Relaxed structures from a DFT study of SiCl2N(CH3)2 adsorbed on Si-terminated tetragonal WSi2(112)

They can include metastable forms and reference structures, such as a clean host or a free molecule. Learned potentials proposed many of the starting structures, and made any amorphous part.

A slab (C2Cl2H6NSi61W24), relaxed in rev-vdW-DF2 with the first 48 atoms held:
96
Lattice="12.8777 0 0 -3.2607 9.6582 0 0 0 25" pbc="T T F"
Si 3.079 3.092 6
Si 9.518 3.092 6
Si -0.154 6.311 6
Si 6.285 6.311 6
Si 3.051 9.531 6
Si 9.49 9.531 6
Si 5.51 2.3 6.67
Si 11.949 2.3 6.67
Si 2.276 5.519 6.67
Si 8.715 5.519 6.67
Si -0.957 8.739 6.67
Si 5.482 8.739 6.67
W 1.479 1.485 7.322
W 7.918 1.485 7.322
W 4.685 4.705 7.322
W 11.124 4.705 7.322
W 1.451 7.924 7.322
W 7.89 7.924 7.322
Si 3.887 0.671 7.973
Si 10.326 0.671 7.973
Si 0.654 3.89 7.973
Si 7.093 3.89 7.973
Si 3.86 7.109 7.973
Si 10.299 7.109 7.973
Si 3.085 3.098 8.643
Si 9.524 3.098 8.643
Si -0.148 6.317 8.643
Si 6.29 6.317 8.643
Si 3.057 9.537 8.643
Si 9.496 9.537 8.643
W 5.493 2.283 9.294
W 11.932 2.283 9.294
W 2.26 5.503 9.294
W 8.699 5.503 9.294
W -0.973 8.722 9.294
W 5.465 8.722 9.294
Si 1.462 1.468 9.946
Si 7.901 1.468 9.946
Si 4.668 4.688 9.946
Si 11.107 4.688 9.946
Si 1.435 7.907 9.946
Si 7.874 7.907 9.946
Si 3.893 0.676 10.616
Si 10.332 0.676 10.616
Si 0.66 3.896 10.616
Si 7.099 3.896 10.616
Si 3.866 7.115 10.616
Si 10.304 7.115 10.616
W 3.074 3.091 11.27
W 9.516 3.096 11.267
W -0.166 6.316 11.294
W 6.283 6.31 11.27
W 3.053 9.521 11.267
W 9.493 9.514 11.275
Si 5.509 2.297 11.882
Si 11.948 2.296 11.885
Si 2.271 5.506 11.888
Si 8.703 5.513 11.886
Si -0.975 8.75 11.869
Si 5.476 8.736 11.883
Si 1.476 7.91 12.687
Si 1.47 1.45 12.774
Si 7.894 1.449 12.775
Si 4.664 4.667 12.755
Si 11.106 4.673 12.772
Si 7.869 7.899 12.776
W 3.933 0.702 13.168
W 10.349 0.705 13.174
W 0.689 3.911 13.185
W 7.101 3.909 13.157
W 3.885 7.14 13.186
W 10.336 7.156 13.299
Si 3.084 3.023 13.888
Si 9.535 3.055 13.878
Si -0.119 6.244 13.873
Si 6.282 6.29 13.882
Si 3.054 9.495 13.89
Si 9.484 9.526 13.86
Si 5.682 2.236 14.402
Si 12.113 2.241 14.415
Si 2.539 5.38 14.402
Si 8.767 5.395 14.378
Si -0.546 8.583 14.398
Si 5.633 8.702 14.402
Si 10.431 7.177 15.815
H 1.004 0.494 16.279
N -1.013 8.411 16.261
H 0.499 6.947 16.644
C 1.837 0.062 16.848
H 2.694 0.752 16.801
Cl 11.011 5.484 16.94
Cl 8.839 7.922 16.973
H 0.956 8.641 17.007
C 0.143 7.899 17.053
H -1.736 9.574 17.891
H -0.164 7.749 18.098

A slab (C2Cl2H6NSi61W24), relaxed in rev-vdW-DF2 with the first 48 atoms held:
96
Lattice="12.8777 0 0 -3.2607 9.6582 0 0 0 25" pbc="T T F"
Si 3.079 3.092 6
Si 9.518 3.092 6
Si -0.154 6.311 6
Si 6.285 6.311 6
Si 3.051 9.531 6
Si 9.49 9.531 6
Si 5.51 2.3 6.67
Si 11.949 2.3 6.67
Si 2.276 5.519 6.67
Si 8.715 5.519 6.67
Si -0.957 8.739 6.67
Si 5.482 8.739 6.67
W 1.479 1.485 7.322
W 7.918 1.485 7.322
W 4.685 4.705 7.322
W 11.124 4.705 7.322
W 1.451 7.924 7.322
W 7.89 7.924 7.322
Si 3.887 0.671 7.973
Si 10.326 0.671 7.973
Si 0.654 3.89 7.973
Si 7.093 3.89 7.973
Si 3.86 7.109 7.973
Si 10.299 7.109 7.973
Si 3.085 3.098 8.643
Si 9.524 3.098 8.643
Si -0.148 6.317 8.643
Si 6.29 6.317 8.643
Si 3.057 9.537 8.643
Si 9.496 9.537 8.643
W 5.493 2.283 9.294
W 11.932 2.283 9.294
W 2.26 5.503 9.294
W 8.699 5.503 9.294
W -0.973 8.722 9.294
W 5.465 8.722 9.294
Si 1.462 1.468 9.946
Si 7.901 1.468 9.946
Si 4.668 4.688 9.946
Si 11.107 4.688 9.946
Si 1.435 7.907 9.946
Si 7.874 7.907 9.946
Si 3.893 0.676 10.616
Si 10.332 0.676 10.616
Si 0.66 3.896 10.616
Si 7.099 3.896 10.616
Si 3.866 7.115 10.616
Si 10.304 7.115 10.616
W 3.078 3.087 11.279
W 9.5 3.091 11.307
W -0.162 6.303 11.274
W 6.29 6.29 11.272
W 3.05 9.537 11.276
W 9.486 9.525 11.276
Si 5.491 2.314 11.852
Si 11.943 2.287 11.893
Si 2.273 5.513 11.883
Si 8.694 5.534 11.878
Si -0.965 8.74 11.874
Si 5.487 8.725 11.889
Si 7.914 1.436 12.728
Si 11.155 4.673 12.683
Si 1.427 7.873 12.742
Si 1.465 1.446 12.755
Si 4.658 4.663 12.785
Si 7.895 7.894 12.76
W 3.908 0.696 13.175
W 10.356 0.698 13.188
W 0.685 3.926 13.185
W 3.892 7.134 13.166
W 10.351 7.159 13.178
W 7.111 3.931 13.321
Si 6.291 6.311 13.844
Si 3.082 3.04 13.897
Si 9.524 2.985 13.924
Si -0.137 6.259 13.899
Si 3.054 9.416 13.859
Si 9.498 9.472 13.899
Si 9.21 5.319 14.334
Si 5.771 2.016 14.356
Si -0.638 2.158 14.405
Si 2.497 5.426 14.402
Si -0.698 8.625 14.372
Si 5.727 8.616 14.423
Si 6.762 3.986 15.802
H 7.957 1.364 16.189
N 6.021 2.271 16.259
H 4.02 2.855 16.702
H 6.634 0.301 16.76
C 7.04 1.323 16.794
Cl 5.378 5.248 16.769
H 4.413 1.144 17.041
C 4.79 2.177 17.087
Cl 8.386 4.183 17.165
H 7.281 1.595 17.832
H 5.025 2.446 18.127

A slab (C2Cl2H6NSi61W24), relaxed in rev-vdW-DF2 with the first 48 atoms held:
96
Lattice="12.8777 0 0 -3.2607 9.6582 0 0 0 25" pbc="T T F"
Si 3.079 3.092 6
Si 9.518 3.092 6
Si -0.154 6.311 6
Si 6.285 6.311 6
Si 3.051 9.531 6
Si 9.49 9.531 6
Si 5.51 2.3 6.67
Si 11.949 2.3 6.67
Si 2.276 5.519 6.67
Si 8.715 5.519 6.67
Si -0.957 8.739 6.67
Si 5.482 8.739 6.67
W 1.479 1.485 7.322
W 7.918 1.485 7.322
W 4.685 4.705 7.322
W 11.124 4.705 7.322
W 1.451 7.924 7.322
W 7.89 7.924 7.322
Si 3.887 0.671 7.973
Si 10.326 0.671 7.973
Si 0.654 3.89 7.973
Si 7.093 3.89 7.973
Si 3.86 7.109 7.973
Si 10.299 7.109 7.973
Si 3.085 3.098 8.643
Si 9.524 3.098 8.643
Si -0.148 6.317 8.643
Si 6.29 6.317 8.643
Si 3.057 9.537 8.643
Si 9.496 9.537 8.643
W 5.493 2.283 9.294
W 11.932 2.283 9.294
W 2.26 5.503 9.294
W 8.699 5.503 9.294
W -0.973 8.722 9.294
W 5.465 8.722 9.294
Si 1.462 1.468 9.946
Si 7.901 1.468 9.946
Si 4.668 4.688 9.946
Si 11.107 4.688 9.946
Si 1.435 7.907 9.946
Si 7.874 7.907 9.946
Si 3.893 0.676 10.616
Si 10.332 0.676 10.616
Si 0.66 3.896 10.616
Si 7.099 3.896 10.616
Si 3.866 7.115 10.616
Si 10.304 7.115 10.616
W 3.061 3.091 11.307
W 9.517 3.087 11.279
W -0.149 6.29 11.272
W 6.277 6.303 11.274
W 3.048 9.525 11.276
W 9.489 9.537 11.276
Si 5.504 2.287 11.893
Si 11.93 2.314 11.852
Si 2.255 5.534 11.878
Si 8.712 5.513 11.884
Si -0.952 8.725 11.889
Si 5.474 8.74 11.874
Si 1.475 1.436 12.728
Si 4.717 4.673 12.683
Si 7.866 7.873 12.742
Si 7.904 1.446 12.756
Si 11.097 4.663 12.785
Si 1.456 7.894 12.76
W 3.917 0.698 13.188
W 10.347 0.696 13.175
W 7.123 3.925 13.185
W 10.331 7.134 13.166
W 3.912 7.159 13.178
W 0.673 3.931 13.321
Si -0.148 6.31 13.844
Si 3.085 2.985 13.924
Si 9.521 3.04 13.897
Si 6.302 6.259 13.899
Si 9.493 9.416 13.859
Si 3.059 9.472 13.899
Si 2.771 5.319 14.334
Si -0.669 2.016 14.355
Si 5.801 2.158 14.406
Si 8.936 5.427 14.402
Si -0.712 8.616 14.423
Si 5.741 8.625 14.372
Si 0.327 3.984 15.802
H 1.515 1.359 16.192
N -0.419 2.271 16.258
H 10.46 2.862 16.7
H 0.188 0.299 16.759
C 0.597 1.32 16.795
Cl -1.052 5.25 16.771
H 10.846 1.149 17.039
C 11.227 2.181 17.085
Cl 1.952 4.174 17.164
H 0.836 1.591 17.833
H 11.461 2.449 18.126

A slab (C2Cl2H6NSi61W24), relaxed in rev-vdW-DF2 with the first 48 atoms held:
96
Lattice="12.8777 0 0 -3.2607 9.6582 0 0 0 25" pbc="T T F"
Si 3.079 3.092 6
Si 9.518 3.092 6
Si -0.154 6.311 6
Si 6.285 6.311 6
Si 3.051 9.531 6
Si 9.49 9.531 6
Si 5.51 2.3 6.67
Si 11.949 2.3 6.67
Si 2.276 5.519 6.67
Si 8.715 5.519 6.67
Si -0.957 8.739 6.67
Si 5.482 8.739 6.67
W 1.479 1.485 7.322
W 7.918 1.485 7.322
W 4.685 4.705 7.322
W 11.124 4.705 7.322
W 1.451 7.924 7.322
W 7.89 7.924 7.322
Si 3.887 0.671 7.973
Si 10.326 0.671 7.973
Si 0.654 3.89 7.973
Si 7.093 3.89 7.973
Si 3.86 7.109 7.973
Si 10.299 7.109 7.973
Si 3.085 3.098 8.643
Si 9.524 3.098 8.643
Si -0.148 6.317 8.643
Si 6.29 6.317 8.643
Si 3.057 9.537 8.643
Si 9.496 9.537 8.643
W 5.493 2.283 9.294
W 11.932 2.283 9.294
W 2.26 5.503 9.294
W 8.699 5.503 9.294
W -0.973 8.722 9.294
W 5.465 8.722 9.294
Si 1.462 1.468 9.946
Si 7.901 1.468 9.946
Si 4.668 4.688 9.946
Si 11.107 4.688 9.946
Si 1.435 7.907 9.946
Si 7.874 7.907 9.946
Si 3.893 0.676 10.616
Si 10.332 0.676 10.616
Si 0.66 3.896 10.616
Si 7.099 3.896 10.616
Si 3.866 7.115 10.616
Si 10.304 7.115 10.616
W 3.061 3.091 11.276
W 9.52 3.091 11.272
W -0.148 6.296 11.294
W 6.285 6.307 11.27
W 3.042 9.534 11.264
W 9.487 9.534 11.269
Si 5.501 2.303 11.887
Si 11.941 2.286 11.878
Si 2.293 5.498 11.868
Si 8.711 5.513 11.882
Si -0.967 8.735 11.887
Si 5.477 8.742 11.88
Si 1.437 7.942 12.689
Si 1.45 1.47 12.769
Si 7.878 1.465 12.771
Si 4.654 4.693 12.794
Si 11.09 4.692 12.771
Si 7.851 7.898 12.754
W 3.92 0.685 13.175
W 10.34 0.681 13.162
W 7.119 3.923 13.185
W 10.328 7.147 13.184
W 3.893 7.158 13.169
W 0.705 3.923 13.302
Si 3.096 3.078 13.867
Si 9.463 3.115 13.886
Si -0.212 6.341 13.872
Si 6.233 6.312 13.888
Si 3.026 9.532 13.881
Si 9.448 9.536 13.877
Si 5.519 2.38 14.416
Si 11.786 2.399 14.358
Si 8.625 5.734 14.398
Si 2.134 5.913 14.396
Si 5.451 8.866 14.4
Si -1.065 8.973 14.412
Si 0.742 4.009 15.815
H 3.714 4.228 16.29
N 1.96 5.453 16.263
H 0.479 6.951 16.635
H 3.949 5.92 16.816
Cl -0.958 4.568 16.942
C 3.269 5.055 16.857
Cl 1.494 2.417 16.971
C 1.432 6.606 17.049
H 2.166 7.426 17.002
H 3.117 4.74 17.899
H 1.284 6.301 18.095

A slab (C2Cl2H6NSi61W24), relaxed in rev-vdW-DF2 with the first 48 atoms held:
96
Lattice="12.8777 0 0 -3.2607 9.6582 0 0 0 25" pbc="T T F"
Si 3.079 3.092 6
Si 9.518 3.092 6
Si -0.154 6.311 6
Si 6.285 6.311 6
Si 3.051 9.531 6
Si 9.49 9.531 6
Si 5.51 2.3 6.67
Si 11.949 2.3 6.67
Si 2.276 5.519 6.67
Si 8.715 5.519 6.67
Si -0.957 8.739 6.67
Si 5.482 8.739 6.67
W 1.479 1.485 7.322
W 7.918 1.485 7.322
W 4.685 4.705 7.322
W 11.124 4.705 7.322
W 1.451 7.924 7.322
W 7.89 7.924 7.322
Si 3.887 0.671 7.973
Si 10.326 0.671 7.973
Si 0.654 3.89 7.973
Si 7.093 3.89 7.973
Si 3.86 7.109 7.973
Si 10.299 7.109 7.973
Si 3.085 3.098 8.643
Si 9.524 3.098 8.643
Si -0.148 6.317 8.643
Si 6.29 6.317 8.643
Si 3.057 9.537 8.643
Si 9.496 9.537 8.643
W 5.493 2.283 9.294
W 11.932 2.283 9.294
W 2.26 5.503 9.294
W 8.699 5.503 9.294
W -0.973 8.722 9.294
W 5.465 8.722 9.294
Si 1.462 1.468 9.946
Si 7.901 1.468 9.946
Si 4.668 4.688 9.946
Si 11.107 4.688 9.946
Si 1.435 7.907 9.946
Si 7.874 7.907 9.946
Si 3.893 0.676 10.616
Si 10.332 0.676 10.616
Si 0.66 3.896 10.616
Si 7.099 3.896 10.616
Si 3.866 7.115 10.616
Si 10.304 7.115 10.616
W 3.078 3.098 11.276
W 9.514 3.086 11.276
W -0.155 6.307 11.279
W 6.266 6.311 11.307
W 3.057 9.509 11.272
W 9.483 9.523 11.274
Si 5.514 2.286 11.889
Si 11.94 2.301 11.874
Si 2.258 5.533 11.852
Si 8.71 5.506 11.893
Si -0.96 8.732 11.884
Si 5.461 8.753 11.878
Si 1.455 1.434 12.742
Si 4.681 4.656 12.728
Si 7.922 7.893 12.683
Si 7.922 1.456 12.76
Si 11.11 4.666 12.755
Si 1.425 7.882 12.785
W 3.919 0.695 13.166
W 10.379 0.721 13.178
W 0.675 3.916 13.175
W 7.123 3.917 13.188
W 10.329 7.145 13.185
W 3.878 7.15 13.321
Si 3.058 9.53 13.844
Si 3.082 2.977 13.86
Si 9.525 3.033 13.9
Si 6.29 6.205 13.924
Si -0.151 6.259 13.897
Si 9.507 9.478 13.899
Si 5.976 8.538 14.334
Si -0.67 2.186 14.372
Si 5.754 2.177 14.423
Si 2.538 5.235 14.355
Si 9.006 5.378 14.406
Si -0.736 8.646 14.402
Si 3.529 7.205 15.801
H 4.726 4.586 16.188
N 2.788 5.49 16.258
H 0.787 6.072 16.702
H 3.404 3.52 16.756
C 3.809 4.543 16.792
Cl 2.145 8.466 16.769
H 1.182 4.361 17.041
C 1.558 5.395 17.087
Cl 5.153 7.403 17.164
H 4.049 4.814 17.83
H 1.792 5.665 18.127
